Relaxed structures: Fm-3m Ar(100) on Fd-3m C(100)

1 cell of Ar(100) on 2 of C(100), with [01-1] along [001]; the film is strained by −2.8% and −2.8% in the plane and +4.6% along its normal. The learned potential PET-MAD placed the film on the substrate, for up to three pairs of terminations. DFT then relaxed up to 6 Å on each side of the interface, with the rest of the substrate held and the rest of the film rigid, and the same atoms of each slab alone.

The interface (Ar7C32H4), relaxed in r2SCAN+rVV10:
43
Lattice="2.5165 2.5165 0 -2.5165 2.5165 0 0 0 48" pbc="T T F"
H -0.246 1.26 7.012
H -0.246 3.776 7.012
H 1.155 1.256 7.777
H 1.155 3.772 7.777
C 0.148 1.259 8.029
C 0.149 3.776 8.029
C -0.005 2.517 8.864
C 2.511 2.517 8.864
C -1.26 2.517 9.763
C 1.256 2.517 9.763
C -1.258 1.258 10.646
C -1.258 3.774 10.646
C 0 1.258 11.534
C 0 3.774 11.534
C 0 0 12.42
C 0 2.516 12.42
C -1.258 2.517 13.31
C 1.258 2.517 13.31
C -1.258 1.258 14.199
C 1.258 1.258 14.199
C 0 1.258 15.089
C 0 3.775 15.089
C 0 0 15.979
C 0 2.516 15.979
C -1.258 2.517 16.869
C 1.258 2.517 16.869
C -1.251 1.258 17.758
C 1.251 1.258 17.758
C 0 3.775 18.62
C 0 1.258 18.675
C 0 2.604 19.546
C 0 4.945 19.546
C -1.258 2.517 20.489
C 1.258 2.517 20.489
C -0.692 1.258 21.158
C 0.693 1.259 21.158
Ar 0.026 3.835 24.013
Ar 0.567 1.839 27.052
Ar 0.606 4.408 29.787
Ar 0.606 1.892 32.493
Ar 0.606 4.408 35.199
Ar 0.596 1.885 38.077
Ar 0.586 4.384 40.87

The strained slab of Fm-3m Ar(100) alone (Ar7), relaxed in r2SCAN+rVV10:
7
Lattice="2.5165 2.5165 0 -2.5165 2.5165 0 0 0 30.72" pbc="T T F"
Ar -0.307 3.5 6.735
Ar 0.777 2.079 9.924
Ar -1.895 1.919 12.901
Ar 0.622 1.919 15.608
Ar -1.895 1.919 18.314
Ar 0.612 1.912 21.191
Ar 0.602 4.411 23.985
